Relaxed structures: Al0.3125Ga0.6875As/GaAs0.3125P0.6875 on GaAs(001)

Each layer is strained to the substrate's lattice, and an alloy is one quasirandom cell.

A superlattice of the two layers (Al9As33Ga39P15), relaxed in r2SCAN:
96
Lattice="7.9917 0 0 0 7.9917 0 0 0 33.0724" pbc="T T T"
Al 0 0.002 0.743
Al 3.996 0.046 0.708
Ga 4.005 3.955 0.727
Al 7.981 3.993 0.76
As 2.007 0.009 2.135
As 5.984 0.01 2.136
As 2.005 3.986 2.143
As 5.987 3.984 2.162
Ga 2.01 5.994 3.546
Ga 2 1.997 3.565
Al 5.991 1.991 3.567
Ga 5.983 5.997 3.55
As 3.996 1.996 4.974
As 7.991 1.997 4.969
As 0.001 5.995 4.95
As 3.996 5.996 4.97
Ga 0.002 4.001 6.371
Ga 3.994 3.997 6.377
Ga 0.003 7.987 6.373
Ga 3.993 7.99 6.38
As 1.998 0.001 7.787
As 1.997 3.996 7.786
As 5.995 3.997 7.783
As 5.995 7.99 7.784
Al 1.997 1.998 9.195
Ga 5.994 1.998 9.194
Ga 1.998 5.994 9.19
Ga 5.994 5.993 9.195
As 0.003 1.995 10.608
As 3.993 1.993 10.608
As 0.003 5.997 10.606
As 3.993 5.999 10.606
Al 0.002 3.998 12.006
Ga 3.993 3.999 12.011
Al 3.998 7.99 12.027
Al 7.99 7.99 12.02
As 1.994 3.998 13.428
As 5.998 3.996 13.409
As 1.996 7.99 13.433
As 5.997 7.99 13.434
Ga 1.999 2.001 14.847
Al 5.993 2.01 14.826
Ga 5.997 5.979 14.836
Ga 1.995 5.992 14.851
As 4.006 2.011 16.24
As 7.982 2.012 16.241
As 4.003 5.982 16.244
As 7.985 5.983 16.264
Ga 4.037 0.002 17.625
Ga 7.949 0.013 17.642
Ga 3.997 3.995 17.673
Ga 7.991 3.985 17.689
As 2.007 0.008 18.994
P 5.984 0.01 18.977
P 2.007 3.987 19
P 5.985 3.987 18.997
Ga 5.949 1.991 20.321
Ga 2.001 5.948 20.332
Ga 5.99 6.002 20.281
Ga 2.046 2.042 20.371
P 4.013 1.997 21.711
As 7.978 1.995 21.704
As 4.012 5.994 21.71
As 7.976 5.996 21.705
Ga 3.999 0.044 23.084
Ga 7.99 0.003 23.12
Ga 4.049 3.951 23.061
Ga 7.937 3.993 23.091
P 2.005 0.008 24.42
P 5.987 0.007 24.419
As 2.003 3.99 24.422
P 5.987 3.988 24.425
Ga 5.994 2 25.736
Ga 5.988 5.991 25.727
Ga 1.997 1.952 25.782
Ga 2.004 6.04 25.773
P 4.011 1.994 27.062
P 7.976 1.993 27.064
P 4.011 5.997 27.061
P 7.976 5.997 27.064
Ga 7.937 0.006 28.371
Ga 4 3.996 28.371
Ga 7.988 3.988 28.381
Ga 4.05 7.991 28.36
As 2.006 0.006 29.705
P 5.985 0.006 29.724
P 2.006 3.987 29.691
P 5.986 3.989 29.697
Ga 5.949 2.007 31.04
Ga 2 5.942 31.032
Ga 5.99 5.984 31.005
Ga 2.045 2.047 31.068
P 4.003 2.01 32.423
As 7.986 2.008 32.423
As 4.001 5.985 32.428
As 7.985 5.983 32.426
